Relaxed surfaces of Fe4Ni5Al10 (P4/m)

Miller indices refer to the conventional cell with roughly a = 9.0 Å, c = 2.9 Å. A slab's termination, or an adsorbate's site, needn't be the most stable one. Unless it was free, the lattice is the bulk crystal's, which may come from another functional.

A (100) slab (40 Al, 16 Fe and 20 Ni atoms), relaxed in r2SCAN with the first 38 atoms held:
76
Lattice="5.7186 0 0 -2.8593 9.0592 0 0 0 31.3634" pbc="T T F"
Al 1.43 0 11.6
Al 4.289 0 11.6
Ni 0 4.53 11.6
Ni 2.859 4.53 11.6
Al 1.43 2.708 12.498
Al 4.289 2.708 12.498
Fe 0 7.247 12.52
Fe 2.859 7.247 12.52
Ni 0 0.895 13.434
Ni 2.859 0.895 13.434
Al -1.43 5.428 13.421
Al 1.43 5.428 13.421
Fe 0 3.609 14.317
Fe 2.859 3.609 14.317
Al -1.43 8.156 14.328
Al 1.43 8.156 14.328
Al 1.43 1.802 15.226
Al 4.289 1.802 15.226
Ni 0 6.364 15.234
Ni 2.859 6.364 15.234
Al -1.43 4.53 16.129
Al 1.43 4.53 16.129
Ni 0 2.695 17.024
Ni 2.859 2.695 17.024
Al -1.43 7.258 17.033
Al 1.43 7.258 17.033
Al 1.43 0.904 17.931
Al 4.289 0.904 17.931
Fe 0 5.45 17.942
Fe 2.859 5.45 17.942
Al 1.43 3.631 18.837
Al 4.289 3.631 18.837
Ni 0 8.164 18.825
Ni 2.859 8.164 18.825
Fe 0 1.812 19.739
Fe 2.859 1.812 19.739
Al -1.43 6.351 19.76
Al 1.43 6.351 19.76
Al 1.43 4.404 7.174
Al 4.289 4.404 7.174
Ni 0 2.733 8.028
Ni 2.859 2.733 8.028
Al -1.43 7.208 8.088
Al 1.43 7.208 8.088
Al 1.43 0.953 8.823
Al 4.289 0.953 8.823
Fe 0 5.461 8.838
Fe 2.859 5.461 8.838
Ni 0 8.199 9.724
Ni 2.859 8.199 9.724
Al 1.43 3.627 9.806
Al 4.289 3.627 9.806
Fe 0 1.803 10.686
Fe 2.859 1.803 10.686
Al -1.43 6.351 10.71
Al 1.43 6.351 10.71
Al 1.43 0.008 20.672
Al 4.289 0.008 20.672
Ni 0 4.51 20.659
Ni 2.859 4.51 20.659
Fe 0 7.263 21.549
Fe 2.859 7.263 21.549
Al 1.43 2.695 21.582
Al 4.289 2.695 21.582
Al -1.43 5.441 22.415
Al 1.43 5.441 22.415
Ni 0 0.843 22.572
Ni 2.859 0.843 22.572
Al -1.43 8.045 23.44
Al 1.43 8.045 23.44
Fe 0 3.717 23.577
Fe 2.859 3.717 23.577
Al 1.43 1.847 24.242
Al 4.289 1.847 24.242
Ni 0 6.208 24.151
Ni 2.859 6.208 24.151

A (100) slab (40 Al, 16 Fe and 20 Ni atoms), relaxed in r2SCAN:
76
Lattice="5.7186 0 0 -2.8593 9.0592 0 0 0 32.2583" pbc="T T F"
Al 4.289 4.392 7.119
Al -1.43 7.137 8.035
Al 1.43 7.224 8.023
Ni 0.003 2.789 8.088
Ni 2.857 2.789 8.088
Al 1.43 0.968 8.841
Al 4.289 0.992 8.817
Fe 0.058 5.398 8.794
Fe 2.802 5.398 8.794
Ni -0.006 8.188 9.683
Ni 2.866 8.188 9.684
Al 1.43 3.599 9.82
Al 4.289 3.628 9.839
Fe -0.004 1.796 10.698
Fe 2.863 1.796 10.698
Al -1.43 6.359 10.712
Al 1.43 6.362 10.703
Ni 0.008 4.539 11.603
Ni 2.851 4.539 11.603
Al -1.43 9.056 11.582
Al 1.43 9.054 11.576
Al 1.43 2.703 12.505
Al 4.289 2.71 12.506
Fe 0.001 7.254 12.513
Fe 2.858 7.254 12.513
Ni -0.002 0.891 13.423
Ni 2.861 0.891 13.423
Al -1.43 5.435 13.424
Al 1.43 5.437 13.43
Fe 0.001 3.616 14.319
Fe 2.858 3.616 14.319
Al -1.43 8.157 14.323
Al 1.43 8.159 14.33
Al 1.43 1.804 15.215
Al 4.289 1.805 15.217
Ni -0.001 6.371 15.241
Ni 2.86 6.371 15.241
Al -1.43 4.529 16.129
Al 1.43 4.53 16.129
Ni 0.001 2.688 17.017
Ni 2.858 2.688 17.017
Al -1.43 7.255 17.043
Al 1.43 7.254 17.042
Al 1.43 0.902 17.936
Al 4.289 0.9 17.929
Fe -0.001 5.443 17.939
Fe 2.86 5.443 17.939
Al 1.43 3.624 18.835
Al 4.289 3.622 18.829
Ni 0.002 8.168 18.836
Ni 2.857 8.168 18.836
Fe -0.001 1.806 19.746
Fe 2.861 1.806 19.746
Al 1.43 6.349 19.752
Al -1.43 6.356 19.754
Al 1.43 0.003 20.677
Al 4.289 0.005 20.682
Ni -0.008 4.521 20.655
Ni 2.867 4.521 20.655
Al 1.429 2.7 21.546
Al 4.289 2.697 21.555
Fe 0.004 7.263 21.56
Fe 2.855 7.263 21.56
Al 1.43 5.431 22.42
Al -1.43 5.46 22.438
Ni 0.006 0.872 22.575
Ni 2.853 0.872 22.575
Al -1.43 8.091 23.417
Al 1.43 8.067 23.441
Fe -0.058 3.661 23.465
Fe 2.917 3.661 23.465
Al 4.289 1.835 24.236
Al 1.43 1.922 24.223
Ni -0.003 6.271 24.17
Ni 2.862 6.27 24.17
Al 1.43 4.667 25.139

A (120) slab (60 Al, 24 Fe and 30 Ni atoms, net moment 2.7 μB), relaxed in r2SCAN with the first 38 atoms held:
114
Lattice="5.7186 0 0 -2.8593 20.2569 0 0 0 24.3007" pbc="T T F"
Al 1.43 4.046 11.131
Al 4.289 4.046 11.131
Ni 0 6.077 11.141
Ni 2.859 6.077 11.141
Ni 0 10.148 11.126
Ni 2.859 10.148 11.126
Al -1.43 12.157 11.131
Al 1.43 12.157 11.131
Ni 0 14.165 11.121
Ni 2.859 14.165 11.121
Al -1.43 16.206 11.141
Al 1.43 16.206 11.141
Ni 0 2.006 11.156
Ni 2.859 2.006 11.156
Al 1.43 8.108 11.152
Al 4.289 8.108 11.152
Ni 0 18.246 11.161
Ni 2.859 18.246 11.161
Al -1.43 20.254 11.151
Al 1.43 20.254 11.151
Al 1.43 2.015 13.164
Al 4.289 2.015 13.164
Fe 0 4.039 13.16
Fe 2.859 4.039 13.16
Al 1.43 6.067 13.172
Al 4.289 6.067 13.172
Fe 0 8.096 13.179
Fe 2.859 8.096 13.179
Al -1.43 10.128 13.167
Al 1.43 10.128 13.167
Fe 0 12.161 13.154
Fe 2.859 12.161 13.154
Al -1.43 14.19 13.161
Al 1.43 14.19 13.161
Fe 0 16.218 13.174
Fe 2.859 16.218 13.174
Al -1.43 18.241 13.169
Al 1.43 18.241 13.169
Al 1.429 4.061 7.034
Al 4.289 4.061 7.034
Al -1.43 12.154 6.977
Al 1.43 12.154 6.977
Ni 0 6.088 7.145
Ni 2.859 6.088 7.145
Al 1.43 8.113 7.08
Al 4.289 8.113 7.08
Al -1.429 16.196 7.074
Al 1.429 16.196 7.074
Al -1.431 20.253 7.057
Al 1.431 20.253 7.057
Ni 0 2.029 7.16
Ni 2.859 2.029 7.159
Ni 0 10.166 7.182
Ni 2.859 10.167 7.182
Ni 0 14.141 7.178
Ni 2.859 14.142 7.177
Ni 0 18.223 7.163
Ni 2.859 18.222 7.163
Al 1.43 2.026 9.122
Al 4.289 2.026 9.122
Fe 0 4.058 9.108
Fe 2.859 4.058 9.108
Al 1.43 6.093 9.111
Al 4.289 6.093 9.111
Fe 0 8.11 9.138
Fe 2.859 8.11 9.137
Al 1.43 10.127 9.116
Al 4.289 10.127 9.116
Al -1.43 14.182 9.113
Al 1.43 14.182 9.113
Fe 0 16.198 9.129
Fe 2.859 16.198 9.127
Al -1.43 18.217 9.129
Al 1.43 18.217 9.129
Fe -2.859 20.253 9.131
Fe 0 20.253 9.127
Al 1.438 -0.001 15.11
Al 4.281 -0.001 15.11
Ni 0 1.986 15.183
Ni 2.859 1.99 15.185
Al 1.423 4.03 15.183
Al 4.295 4.03 15.183
Ni 0 6.105 15.22
Ni 2.859 6.097 15.2
Al 1.434 8.101 15.195
Al 4.284 8.101 15.195
Ni 0 10.1 15.214
Ni 2.859 10.108 15.195
Al -1.422 12.168 15.177
Al 1.422 12.168 15.177
Ni 0 14.197 15.215
Ni 2.859 14.191 15.209
Al -1.444 16.225 15.181
Al 1.444 16.225 15.181
Ni 0 18.262 15.201
Ni 2.859 18.269 15.187
Fe 0 0.006 17.137
Fe 2.859 4.06 17.23
Al 1.442 6.019 17.194
Al 4.276 6.019 17.194
Al 1.443 10.18 17.187
Al 4.275 10.18 17.187
Fe 2.859 12.143 17.227
Fe 0 16.19 17.196
Al 1.435 2.024 17.298
Al 4.284 2.024 17.298
Al -1.433 14.169 17.314
Al 1.433 14.169 17.314
Al -1.439 18.227 17.316
Al 1.439 18.227 17.316
Fe 0 20.248 17.284
Fe 0 4.059 17.381
Fe 0 12.14 17.384
Fe 2.859 16.185 17.366

A (110) slab (40 Al, 16 Fe and 20 Ni atoms), relaxed in r2SCAN with the first 30 atoms held:
76
Lattice="5.7186 0 0 0 12.8116 0 0 0 26.3166" pbc="T T F"
Fe 0 5.135 10.904
Fe 2.859 5.135 10.904
Ni 0 11.538 10.937
Ni 2.859 11.538 10.937
Al 1.43 0.635 11.563
Al 4.289 0.635 11.563
Al 1.43 7.058 11.552
Al 4.289 7.058 11.552
Ni 0 2.539 12.203
Ni 2.859 2.539 12.203
Fe 0 8.978 12.205
Fe 2.859 8.978 12.205
Al 1.43 4.482 12.823
Al 4.289 4.482 12.823
Al 1.43 10.899 12.841
Al 4.289 10.899 12.841
Ni 0 6.406 13.476
Ni 2.859 6.406 13.476
Al 1.43 1.913 14.111
Al 4.289 1.913 14.111
Al 1.43 8.329 14.128
Al 4.289 8.329 14.128
Fe 0 3.834 14.746
Fe 2.859 3.834 14.746
Ni 0 10.273 14.749
Ni 2.859 10.273 14.749
Al 1.43 5.753 15.399
Al 4.289 5.753 15.399
Al 1.43 12.177 15.389
Al 4.289 12.177 15.389
Ni 0 12.755 7.237
Ni 2.859 12.755 7.237
Al 1.43 1.882 7.701
Al 4.289 1.882 7.701
Al 1.43 8.394 7.749
Al 4.289 8.394 7.749
Fe 0 10.346 8.127
Fe 2.859 10.346 8.127
Ni 0 3.752 8.414
Ni 2.859 3.752 8.414
Al 1.43 5.674 8.925
Al 4.289 5.674 8.925
Al 1.43 12.198 9.051
Al 4.289 12.198 9.051
Ni 0 7.629 9.546
Ni 2.859 7.629 9.546
Fe 0 1.282 9.681
Fe 2.859 1.282 9.681
Al 1.43 3.194 10.291
Al 4.289 3.194 10.291
Al 1.43 9.605 10.259
Al 4.289 9.605 10.259
Ni 0 1.259 16.033
Ni 2.859 1.259 16.033
Fe 0 7.667 16.033
Fe 2.859 7.667 16.033
Al 1.43 9.605 16.643
Al 4.289 9.605 16.643
Al 1.43 3.2 16.659
Al 4.289 3.2 16.659
Fe 0 11.552 17.33
Fe 2.859 11.552 17.33
Ni 0 5.162 17.382
Ni 2.859 5.162 17.382
Al 1.43 0.618 18.03
Al 4.289 0.618 18.03
Al 1.43 7.079 17.993
Al 4.289 7.079 17.993
Ni 0 8.958 18.514
Ni 2.859 8.958 18.514
Fe 0 2.536 18.654
Fe 2.859 2.536 18.654
Al 1.43 10.744 19.125
Al 4.289 10.744 19.125
Al 1.43 4.394 19.192
Al 4.289 4.394 19.192

A (311) slab (60 Al, 24 Fe and 30 Ni atoms), relaxed in r2SCAN:
114
Lattice="9.4997 0 0 -2.5818 12.2058 0 0 0 24.2936" pbc="T T F"
Al 3.831 1.94 6.987
Al 6.473 3.206 6.997
Al -0.514 4.392 6.989
Al 2.109 5.618 6.966
Fe 6.846 5.679 6.987
Al 4.634 6.82 6.981
Fe 2.486 8.099 7.025
Al 3.017 10.533 6.987
Al 1.259 0.641 7.115
Fe 6.038 0.769 7.097
Fe 1.645 3.159 7.066
Ni -0.083 6.894 7.143
Al 7.287 8.147 7.062
Al 0.314 9.335 7.07
Al 5.627 11.647 7.113
Ni 8.625 1.863 7.244
Ni 4.275 4.367 7.155
Ni 5.07 9.232 7.218
Ni 0.89 11.742 7.234
Fe 0.87 4.86 9.037
Fe 6.045 7.318 9.047
Ni 2.586 1.263 9.132
Fe 5.223 2.428 9.06
Al 3.068 3.677 9.137
Ni 7.779 3.671 9.116
Al 5.601 4.885 9.119
Al -1.275 6.131 9.124
Ni 3.437 6.127 9.083
Al 1.256 7.319 9.13
Ni -0.886 8.601 9.137
Fe 1.734 9.762 9.066
Al 6.465 9.798 9.108
Al -0.439 11.024 9.114
Ni 4.312 11.019 9.143
Al 4.742 0.006 9.183
Al 7.403 1.229 9.211
Al 0.403 2.412 9.191
Al 3.89 8.557 9.16
Al 1.283 0.608 11.139
Al 3.903 1.839 11.136
Ni 1.718 3.04 11.134
Al 6.478 3.054 11.131
Al -0.42 4.28 11.112
Fe 4.332 4.278 11.146
Al 2.162 5.485 11.111
Ni 6.923 5.471 11.128
Fe 0.004 6.709 11.143
Al 4.769 6.72 11.115
Ni 2.594 7.924 11.13
Al 7.332 7.928 11.127
Al 0.441 9.157 11.135
Fe 5.195 9.165 11.139
Ni -1.726 10.39 11.114
Al 3.015 10.375 11.14
Fe 0.856 11.595 11.149
Al 5.631 11.6 11.148
Ni 6.069 0.623 11.165
Fe 2.586 1.206 13.148
Ni 0.849 4.861 13.129
Fe 3.48 6.094 13.145
Al 8.204 6.089 13.146
Ni 9.495 0.012 13.166
Al 7.338 1.203 13.182
Al 0.44 2.429 13.163
Ni 5.199 2.443 13.16
Al 3.015 3.644 13.158
Al 5.635 4.875 13.156
Al 1.321 7.314 13.154
Ni 6.062 7.299 13.18
Fe -0.859 8.524 13.156
Al 3.895 8.532 13.159
Ni 1.742 9.765 13.164
Al 6.504 9.761 13.168
Al -0.433 10.969 13.179
Fe 4.332 10.98 13.151
Al 2.174 12.204 13.183
Al 6.515 3.072 15.103
Al -0.485 4.254 15.083
Al 2.176 5.477 15.111
Al 0.447 9.132 15.134
Al 1.317 0.598 15.175
Al 3.85 1.806 15.157
Ni 8.638 1.813 15.178
Fe 1.695 3.056 15.234
Ni 4.332 4.22 15.162
Ni 0.024 6.67 15.152
Al 4.775 6.665 15.18
Fe 2.602 7.927 15.229
Al 7.371 7.891 15.186
Ni 5.222 9.088 15.157
Fe -1.709 10.371 15.247
Al 3.08 10.37 15.164
Ni 0.9 11.563 15.211
Al 5.611 11.558 15.17
Fe 6.048 0.624 15.257
Ni 7.792 3.621 17.05
Ni 2.642 1.116 17.14
Ni 3.445 5.948 17.061
Ni -0.734 8.458 17.076
Fe 5.274 2.326 17.228
Fe 0.879 4.715 17.198
Al 5.659 4.844 17.179
Al 8.208 6.043 17.182
Al 4.022 8.355 17.224
Al 6.548 9.543 17.232
Ni 4.419 10.796 17.151
Al 7.432 1.092 17.305
Al 0.445 2.278 17.297
Al 3.086 3.544 17.307
Al 1.32 7.157 17.308
Fe 1.85 9.592 17.27
Al -0.298 10.869 17.313
Fe -2.509 12.01 17.306
Al 2.227 12.073 17.328
